Relaxed structures: MgV2O2F8

Hydrostatic pressure was applied to MgV2O2F8. The atoms and the lattice relaxed at each pressure.

MgV2O2F8 (C2/m), relaxed in LDA (SIESTA):
{"group": "C2/m", "cell": {"a": 8.253, "b": 6.371, "c": 7.138, "beta": 116.45}, "sites": [["F", "4i", 0.0567, 0.5, 0.8647], ["F", "4i", 0.1071, 0, 0.8025], ["F", "8j", 0.1701, 0.22, 0.1692], ["Mg", "2a", 0, 0, 0], ["O", "4i", 0.2429, 0, 0.5305], ["V", "4i", 0.1846, 0.5, 0.2265]]}

MgV2O2F8 (C2/m), at 1 GPa, relaxed in HSE06+D3 (VASP):
{"group": "C2/m", "cell": {"a": 8.431, "b": 6.39, "c": 7.388, "beta": 116.36}, "sites": [["F", "4i", 0.0479, 0.5, 0.8584], ["F", "4i", 0.1153, 0, 0.8181], ["F", "8j", 0.1668, 0.2196, 0.1671], ["Mg", "2a", 0, 0, 0], ["O", "4i", 0.236, 0, 0.5435], ["V", "4i", 0.187, 0.5, 0.2241]]}

MgV2O2F8 (C2/m), at 1 GPa, relaxed in r2SCAN+D3(BJ) (VASP):
{"group": "C2/m", "cell": {"a": 8.355, "b": 6.376, "c": 7.237, "beta": 116.5}, "sites": [["F", "4i", 0.0534, 0.5, 0.862], ["F", "4i", 0.1104, 0, 0.8107], ["F", "8j", 0.1678, 0.2186, 0.1672], ["Mg", "2a", 0, 0, 0], ["O", "4i", 0.2382, 0, 0.534], ["V", "4i", 0.1862, 0.5, 0.2254]]}

MgV2O2F8 (C2/m), at 1 GPa, relaxed in LDA (SIESTA):
{"group": "C2/m", "cell": {"a": 8.127, "b": 6.361, "c": 6.966, "beta": 115.46}, "sites": [["F", "4i", 0.0625, 0.5, 0.8651], ["F", "4i", 0.1036, 0, 0.7923], ["F", "8j", 0.1692, 0.2206, 0.17], ["Mg", "2a", 0, 0, 0], ["O", "4i", 0.2468, 0.5, 0.4762], ["V", "4i", 0.1813, 0.5, 0.23]]}
